Relaxed structures from a DFT study of the etch step (*O)2(*SiH)SiF + HF(g) → (*O)(*SiH)SiF2 + *OH (HF breaking the Si-O back bond; O inserted in two of its back bonds) on Si(100)-(2×1), with one H on each dimer atom

They can include metastable forms, forms that only their symmetry keeps from distorting, and reference structures, such as a clean host or a free molecule. Many lattices were held, and may come from another functional. Learned potentials proposed many of the starting structures, and made any amorphous part.

A slab (2 F, 24 H, 2 O and 56 Si atoms), relaxed in r2SCAN+rVV10 with the first 32 atoms held:
84
Lattice="10.8715 0 0 0 10.8715 0 0 0 25" pbc="T T F"
H 0.806 0.806 6.005
H 6.239 0.804 6
H 1.912 1.912 6.005
H 7.35 1.914 6
H 3.524 3.524 6.005
H 8.957 3.522 6
H 4.63 4.63 6.005
H 10.068 4.632 6
H 0.804 6.239 6
H 6.242 6.242 6.005
H 7.348 7.348 6.005
H 1.914 7.35 6
H 3.522 8.957 6
H 8.959 8.959 6.005
H 4.632 10.068 6
H 10.066 10.066 6.005
Si 0 0 6.928
Si 5.436 0 6.928
Si 2.718 2.718 6.928
Si 8.154 2.718 6.928
Si 0 5.436 6.928
Si 5.436 5.436 6.928
Si 2.718 8.154 6.928
Si 8.154 8.154 6.928
Si 4.077 1.359 8.287
Si 9.513 1.359 8.287
Si 1.359 4.077 8.287
Si 6.795 4.077 8.287
Si 4.077 6.795 8.287
Si 9.513 6.795 8.287
Si 1.359 9.513 8.287
Si 6.795 9.513 8.287
Si 8.128 0.031 9.638
Si 5.45 2.717 9.646
Si 10.848 2.738 9.636
Si 8.142 5.426 9.64
Si 2.702 5.459 9.645
Si 0.052 8.117 9.637
Si 2.748 10.833 9.643
Si 5.412 8.169 9.651
Si 1.365 1.348 10.901
Si 4.077 4.099 10.945
Si 9.534 9.509 10.869
Si 9.472 4.071 11.037
Si 6.759 6.785 10.963
Si 6.784 1.381 11.069
Si 1.388 6.786 11.101
Si 4.078 9.492 11.101
Si 2.722 2.707 12.217
Si 8.188 8.162 12.183
Si 0.007 10.856 12.203
Si 5.394 5.438 12.344
Si 10.823 5.421 12.406
Si 5.43 0.023 12.46
Si 8.139 2.734 12.481
Si 2.744 8.132 12.556
Si 1.258 3.883 13.612
Si 7 9.562 13.62
Si 9.58 1.266 13.668
Si 3.994 1.436 13.728
Si 9.462 6.88 13.675
Si 1.286 9.596 13.714
Si 6.739 4.167 13.786
Si 4.357 6.925 13.886
O 2.127 4.775 14.682
Si 2.193 0.508 14.944
Si 0.439 2.147 14.914
Si 6.207 7.854 14.906
Si 10.38 8.656 14.921
Si 8.72 10.393 14.919
Si 5.073 3.063 15.046
Si 7.723 5.988 14.953
O 3.987 6.22 15.384
Si 3.446 4.692 15.606
H 2.564 0.136 16.339
H 5.601 2.468 16.305
H 0.06 2.61 16.28
H 8.168 5.645 16.329
H 5.77 8.247 16.28
H 10.751 8.263 16.311
H 8.282 10.769 16.293
H 5.115 6.238 16.952
F 2.997 4.532 17.116
F 5.64 5.655 17.46

A slab (2 F, 24 H, 2 O and 56 Si atoms), relaxed in r2SCAN+rVV10 with the first 32 atoms held:
84
Lattice="10.8715 0 0 0 10.8715 0 0 0 25" pbc="T T F"
H 0.806 0.806 6.005
H 6.239 0.804 6
H 1.912 1.912 6.005
H 7.35 1.914 6
H 3.524 3.524 6.005
H 8.957 3.522 6
H 4.63 4.63 6.005
H 10.068 4.632 6
H 0.804 6.239 6
H 6.242 6.242 6.005
H 7.348 7.348 6.005
H 1.914 7.35 6
H 3.522 8.957 6
H 8.959 8.959 6.005
H 4.632 10.068 6
H 10.066 10.066 6.005
Si 0 0 6.928
Si 5.436 0 6.928
Si 2.718 2.718 6.928
Si 8.154 2.718 6.928
Si 0 5.436 6.928
Si 5.436 5.436 6.928
Si 2.718 8.154 6.928
Si 8.154 8.154 6.928
Si 4.077 1.359 8.287
Si 9.513 1.359 8.287
Si 1.359 4.077 8.287
Si 6.795 4.077 8.287
Si 4.077 6.795 8.287
Si 9.513 6.795 8.287
Si 1.359 9.513 8.287
Si 6.795 9.513 8.287
Si 8.127 0.03 9.639
Si 5.453 2.715 9.646
Si 10.848 2.74 9.636
Si 2.699 5.46 9.644
Si 0.041 8.124 9.636
Si 2.75 10.83 9.625
Si 8.148 5.425 9.658
Si 5.418 8.163 9.652
Si 1.354 1.322 10.875
Si 4.058 4.078 10.939
Si 9.521 9.506 10.882
Si 6.745 6.774 10.986
Si 6.796 1.385 11.074
Si 9.503 4.084 11.063
Si 1.373 6.792 11.091
Si 4.091 9.51 11.078
Si 2.712 2.654 12.184
Si 8.183 8.152 12.202
Si 10.867 10.866 12.205
Si 5.36 5.407 12.356
Si 5.436 0.026 12.459
Si 8.154 2.745 12.483
Si 10.87 5.423 12.457
Si 2.712 8.184 12.501
Si 1.421 3.934 13.632
Si 7.002 9.571 13.637
Si 9.634 1.325 13.686
Si 4.011 1.442 13.723
Si 9.471 6.883 13.7
Si 1.282 9.623 13.72
Si 6.72 4.145 13.787
Si 4.275 6.95 13.798
O 2.602 4.763 14.397
Si 2.213 0.526 14.949
Si 7.699 5.972 14.935
Si 6.169 7.82 14.862
Si 10.381 8.676 14.931
Si 8.739 10.433 14.922
Si 0.51 2.226 14.951
Si 5.096 3.031 15.083
O 3.695 6.434 15.423
Si 3.522 4.654 15.833
H 4.204 6.887 16.119
H 5.755 2.343 16.232
H 5.697 8.166 16.247
H 2.592 0.118 16.333
H 0.054 2.579 16.323
H 8.06 5.656 16.346
H 10.753 8.295 16.325
H 8.3 10.792 16.301
F 2.293 4.17 16.752
F 4.462 5.069 17.14

A slab (2 F, 24 H, 2 O and 56 Si atoms), relaxed in r2SCAN+rVV10 with the first 32 atoms held:
84
Lattice="10.8715 0 0 0 10.8715 0 0 0 25" pbc="T T F"
H 0.806 0.806 6.005
H 6.239 0.804 6
H 1.912 1.912 6.005
H 7.35 1.914 6
H 3.524 3.524 6.005
H 8.957 3.522 6
H 4.63 4.63 6.005
H 10.068 4.632 6
H 0.804 6.239 6
H 6.242 6.242 6.005
H 7.348 7.348 6.005
H 1.914 7.35 6
H 3.522 8.957 6
H 8.959 8.959 6.005
H 4.632 10.068 6
H 10.066 10.066 6.005
Si 0 0 6.928
Si 5.436 0 6.928
Si 2.718 2.718 6.928
Si 8.154 2.718 6.928
Si 0 5.436 6.928
Si 5.436 5.436 6.928
Si 2.718 8.154 6.928
Si 8.154 8.154 6.928
Si 4.077 1.359 8.287
Si 9.513 1.359 8.287
Si 1.359 4.077 8.287
Si 6.795 4.077 8.287
Si 4.077 6.795 8.287
Si 9.513 6.795 8.287
Si 1.359 9.513 8.287
Si 6.795 9.513 8.287
Si 8.126 0.03 9.636
Si 5.447 2.71 9.641
Si 10.854 2.737 9.642
Si 8.156 5.422 9.643
Si 2.7 5.456 9.643
Si 0.046 8.113 9.633
Si 5.413 8.171 9.648
Si 2.741 10.849 9.648
Si 1.372 1.368 10.929
Si 4.061 4.076 10.937
Si 9.532 9.506 10.866
Si 6.769 6.786 10.951
Si 6.782 1.38 11.066
Si 9.493 4.074 11.052
Si 1.376 6.777 11.093
Si 4.079 9.503 11.088
Si 8.183 8.166 12.189
Si 0.007 10.85 12.195
Si 2.715 2.734 12.276
Si 5.413 5.399 12.295
Si 10.846 5.416 12.448
Si 5.417 0.036 12.462
Si 8.143 2.732 12.468
Si 2.725 8.14 12.512
Si 9.577 1.261 13.648
Si 6.986 9.572 13.622
Si 1.272 3.907 13.725
Si 9.467 6.891 13.682
Si 1.294 9.596 13.707
Si 4.007 1.449 13.761
Si 6.739 4.156 13.769
Si 4.348 6.894 13.755
O 2.117 4.765 14.844
Si 6.171 7.827 14.837
Si 2.192 0.497 14.95
Si 0.417 2.111 14.933
Si 7.705 5.987 14.918
Si 10.384 8.669 14.92
Si 8.716 10.398 14.914
Si 5.123 3.067 15.08
O 3.96 6.139 15.267
Si 3.305 4.358 15.905
H 4.223 6.671 16.033
H 5.757 2.386 16.249
H 5.656 8.15 16.211
H 2.548 0.079 16.334
H 10.829 2.496 16.294
H 8.068 5.66 16.328
H 10.749 8.279 16.313
H 8.29 10.781 16.29
F 2.619 3.012 16.559
F 3.396 5.133 17.313

A slab (2 F, 24 H, 2 O and 56 Si atoms), relaxed in r2SCAN+rVV10 with the first 32 atoms held:
84
Lattice="10.8715 0 0 0 10.8715 0 0 0 25" pbc="T T F"
H 0.806 0.806 6.005
H 6.239 0.804 6
H 1.912 1.912 6.005
H 7.35 1.914 6
H 3.524 3.524 6.005
H 8.957 3.522 6
H 4.63 4.63 6.005
H 10.068 4.632 6
H 0.804 6.239 6
H 6.242 6.242 6.005
H 7.348 7.348 6.005
H 1.914 7.35 6
H 3.522 8.957 6
H 8.959 8.959 6.005
H 4.632 10.068 6
H 10.066 10.066 6.005
Si 0 0 6.928
Si 5.436 0 6.928
Si 2.718 2.718 6.928
Si 8.154 2.718 6.928
Si 0 5.436 6.928
Si 5.436 5.436 6.928
Si 2.718 8.154 6.928
Si 8.154 8.154 6.928
Si 4.077 1.359 8.287
Si 9.513 1.359 8.287
Si 1.359 4.077 8.287
Si 6.795 4.077 8.287
Si 4.077 6.795 8.287
Si 9.513 6.795 8.287
Si 1.359 9.513 8.287
Si 6.795 9.513 8.287
Si 8.128 0.025 9.638
Si 5.446 2.705 9.639
Si 10.852 2.742 9.647
Si 8.171 5.415 9.645
Si 2.695 5.456 9.643
Si 0.041 8.109 9.633
Si 5.416 8.173 9.643
Si 2.735 10.864 9.645
Si 1.366 1.379 10.943
Si 4.071 4.086 10.929
Si 6.789 6.79 10.932
Si 9.524 9.494 10.872
Si 6.781 1.375 11.065
Si 9.511 4.077 11.079
Si 1.369 6.776 11.097
Si 4.077 9.521 11.063
Si 8.188 8.145 12.207
Si 10.867 10.844 12.194
Si 2.737 2.745 12.284
Si 5.416 5.432 12.262
Si 5.431 0.011 12.462
Si 8.132 2.73 12.467
Si 10.865 5.423 12.504
Si 2.728 8.167 12.468
Si 9.501 1.194 13.638
Si 6.941 9.497 13.646
Si 3.993 1.412 13.746
Si 6.724 4.17 13.744
Si 4.305 6.91 13.716
Si 9.444 6.868 13.732
Si 1.269 9.57 13.697
Si 1.239 3.816 13.751
Si 2.176 0.465 14.932
Si 0.349 2.018 14.893
Si 6.086 7.782 14.897
Si 10.368 8.655 14.945
Si 8.663 10.346 14.923
Si 5.091 3.056 15.025
Si 7.66 5.974 14.958
O 3.67 6.149 15.04
O 1.944 4.359 15.185
Si 3.478 4.674 15.65
H 0.694 5.066 16.063
H 2.538 0.085 16.328
H 5.66 2.496 16.286
H 10.86 2.489 16.26
F 10.751 5.459 16.335
H 5.605 8.157 16.258
H 10.756 8.311 16.339
H 8.256 10.768 16.293
H 8.003 5.608 16.358
F 3.434 4.788 17.231

A slab (2 F, 24 H, 2 O and 56 Si atoms), relaxed in r2SCAN+rVV10 with the first 32 atoms held:
84
Lattice="10.8715 0 0 0 10.8715 0 0 0 25" pbc="T T F"
H 0.806 0.806 6.005
H 6.239 0.804 6
H 1.912 1.912 6.005
H 7.35 1.914 6
H 3.524 3.524 6.005
H 8.957 3.522 6
H 4.63 4.63 6.005
H 10.068 4.632 6
H 0.804 6.239 6
H 6.242 6.242 6.005
H 7.348 7.348 6.005
H 1.914 7.35 6
H 3.522 8.957 6
H 8.959 8.959 6.005
H 4.632 10.068 6
H 10.066 10.066 6.005
Si 0 0 6.928
Si 5.436 0 6.928
Si 2.718 2.718 6.928
Si 8.154 2.718 6.928
Si 0 5.436 6.928
Si 5.436 5.436 6.928
Si 2.718 8.154 6.928
Si 8.154 8.154 6.928
Si 4.077 1.359 8.287
Si 9.513 1.359 8.287
Si 1.359 4.077 8.287
Si 6.795 4.077 8.287
Si 4.077 6.795 8.287
Si 9.513 6.795 8.287
Si 1.359 9.513 8.287
Si 6.795 9.513 8.287
Si 2.727 0.012 9.64
Si 8.124 0.025 9.638
Si 5.438 2.702 9.645
Si 8.192 5.406 9.642
Si 2.695 5.451 9.645
Si 0.037 8.101 9.636
Si 5.416 8.178 9.635
Si 10.855 2.742 9.652
Si 4.055 4.074 10.944
Si 6.806 6.79 10.9
Si 9.517 9.49 10.869
Si 1.368 1.395 10.963
Si 4.082 9.552 11.035
Si 6.774 1.368 11.069
Si 9.532 4.075 11.101
Si 1.367 6.765 11.101
Si 5.447 5.43 12.213
Si 8.169 8.146 12.203
Si 10.863 10.836 12.183
Si 2.716 2.761 12.343
Si 2.732 8.201 12.405
Si 5.418 0.013 12.479
Si 8.129 2.722 12.461
Si 0.021 5.409 12.555
Si 9.464 1.153 13.619
Si 4.273 6.894 13.607
Si 6.715 4.159 13.727
Si 9.429 6.865 13.714
Si 6.887 9.445 13.668
Si 1.273 9.562 13.676
Si 3.985 1.413 13.784
Si 1.23 3.8 13.886
O 3.384 6.022 14.678
Si 0.3 1.949 14.902
Si 7.646 5.957 14.942
Si 6.009 7.712 14.911
Si 10.367 8.644 14.921
Si 8.631 10.306 14.919
Si 2.164 0.433 14.951
Si 5.09 3.077 15.046
O 1.932 4.17 15.386
Si 3.463 4.705 15.605
H 10.774 2.384 16.274
H 5.683 2.549 16.306
H 8.02 5.585 16.337
H 5.541 8.089 16.276
H 10.759 8.276 16.311
H 8.256 10.744 16.293
H 2.509 10.865 16.329
H 1.891 3.072 16.954
F 3.627 5.158 17.114
F 2.445 2.533 17.48

A slab (2 F, 24 H, 2 O and 56 Si atoms), relaxed in r2SCAN+rVV10 with the first 32 atoms held:
84
Lattice="10.8715 0 0 0 10.8715 0 0 0 25" pbc="T T F"
H 0.806 0.806 6.005
H 6.239 0.804 6
H 1.912 1.912 6.005
H 7.35 1.914 6
H 3.524 3.524 6.005
H 8.957 3.522 6
H 4.63 4.63 6.005
H 10.068 4.632 6
H 0.804 6.239 6
H 6.242 6.242 6.005
H 7.348 7.348 6.005
H 1.914 7.35 6
H 3.522 8.957 6
H 8.959 8.959 6.005
H 4.632 10.068 6
H 10.066 10.066 6.005
Si 0 0 6.928
Si 5.436 0 6.928
Si 2.718 2.718 6.928
Si 8.154 2.718 6.928
Si 0 5.436 6.928
Si 5.436 5.436 6.928
Si 2.718 8.154 6.928
Si 8.154 8.154 6.928
Si 4.077 1.359 8.287
Si 9.513 1.359 8.287
Si 1.359 4.077 8.287
Si 6.795 4.077 8.287
Si 4.077 6.795 8.287
Si 9.513 6.795 8.287
Si 1.359 9.513 8.287
Si 6.795 9.513 8.287
Si 2.728 0.008 9.608
Si 8.129 0.022 9.636
Si 5.456 2.704 9.649
Si 10.852 2.748 9.643
Si 2.698 5.452 9.642
Si 0.032 8.114 9.638
Si 5.432 8.148 9.635
Si 8.157 5.419 9.687
Si 1.352 1.358 10.919
Si 4.065 4.077 10.939
Si 9.502 9.486 10.888
Si 6.717 6.749 11.013
Si 4.107 9.56 10.966
Si 6.806 1.374 11.073
Si 9.559 4.095 11.106
Si 1.383 6.789 11.084
Si 2.75 2.682 12.245
Si 8.171 8.113 12.219
Si 10.839 10.867 12.197
Si 2.737 8.276 12.335
Si 5.267 5.433 12.403
Si 5.462 10.827 12.425
Si 8.159 2.749 12.466
Si 0.083 5.42 12.556
Si 1.271 9.585 13.646
Si 4.023 1.327 13.69
Si 9.543 1.253 13.683
Si 6.715 4.147 13.745
Si 9.459 6.85 13.728
Si 6.925 9.438 13.683
Si 1.44 3.844 13.795
Si 4.095 7.053 13.79
Si 2.2 0.438 14.922
Si 0.437 2.081 14.939
O 2.878 6.928 14.913
Si 10.392 8.654 14.91
Si 8.679 10.347 14.92
Si 5.344 2.739 15.027
O 2.508 4.351 14.978
Si 7.662 5.944 14.956
Si 6.028 7.705 14.951
H 3.081 6.509 15.758
H 6.102 1.955 16.046
Si 3.613 3.877 16.053
H 2.582 0.014 16.298
H 0.071 2.488 16.325
H 5.667 8.12 16.339
H 10.801 8.302 16.3
H 8.291 10.731 16.308
H 8.034 5.575 16.353
F 4.042 5.222 16.819
F 2.917 2.992 17.174

A slab (2 F, 24 H, 2 O and 56 Si atoms), relaxed in r2SCAN+rVV10 with the first 32 atoms held:
84
Lattice="10.8715 0 0 0 10.8715 0 0 0 25" pbc="T T F"
H 0.806 0.806 6.006
H 6.239 0.804 6
H 1.912 1.912 6.006
H 7.35 1.914 6
H 3.524 3.524 6.006
H 8.957 3.522 6
H 4.63 4.63 6.006
H 10.068 4.632 6
H 0.804 6.239 6
H 6.242 6.242 6.006
H 7.348 7.348 6.006
H 1.914 7.35 6
H 3.522 8.957 6
H 8.959 8.959 6.006
H 4.632 10.068 6
H 10.066 10.066 6.006
Si 0 0 6.928
Si 5.436 0 6.928
Si 2.718 2.718 6.928
Si 8.154 2.718 6.928
Si 0 5.436 6.928
Si 5.436 5.436 6.928
Si 2.718 8.154 6.928
Si 8.154 8.154 6.928
Si 4.077 1.359 8.287
Si 9.513 1.359 8.287
Si 1.359 4.077 8.287
Si 6.795 4.077 8.287
Si 4.077 6.795 8.287
Si 9.513 6.795 8.287
Si 1.359 9.513 8.287
Si 6.795 9.513 8.287
Si 8.132 0.024 9.637
Si 0.006 2.721 9.636
Si 5.449 2.698 9.648
Si 8.148 5.425 9.61
Si 2.702 5.456 9.643
Si 0.04 8.122 9.638
Si 5.407 8.173 9.644
Si 2.734 10.869 9.687
Si 4.077 4.087 10.94
Si 6.797 6.802 10.919
Si 9.539 9.523 10.889
Si 1.405 1.437 11.015
Si 9.468 4.047 10.969
Si 6.78 1.349 11.072
Si 1.366 6.774 11.085
Si 4.059 9.468 11.107
Si 5.472 5.405 12.245
Si 8.159 8.186 12.197
Si 0.04 10.854 12.221
Si 10.752 5.419 12.338
Si 8.198 2.692 12.425
Si 2.723 2.887 12.407
Si 5.407 10.867 12.466
Si 2.733 8.073 12.557
Si 9.44 6.884 13.649
Si 9.585 1.228 13.683
Si 4.01 1.439 13.747
Si 6.826 4.131 13.69
Si 6.901 9.482 13.683
Si 1.304 9.568 13.731
Si 1.1 4.059 13.794
Si 4.308 6.714 13.795
Si 0.447 2.125 14.95
O 1.222 5.269 14.925
Si 7.715 5.955 14.922
Si 6.07 7.718 14.938
Si 10.371 8.635 14.913
Si 8.677 10.347 14.922
Si 2.21 0.493 14.956
Si 5.417 2.811 15.031
O 3.8 5.642 14.974
H 1.637 5.058 15.77
H 6.201 2.053 16.049
Si 4.277 4.543 16.053
H 0.032 2.484 16.338
H 8.137 5.573 16.299
H 5.661 8.084 16.325
H 10.721 8.226 16.304
H 8.293 10.738 16.309
H 2.575 0.123 16.355
F 2.937 4.114 16.826
F 5.167 5.243 17.168
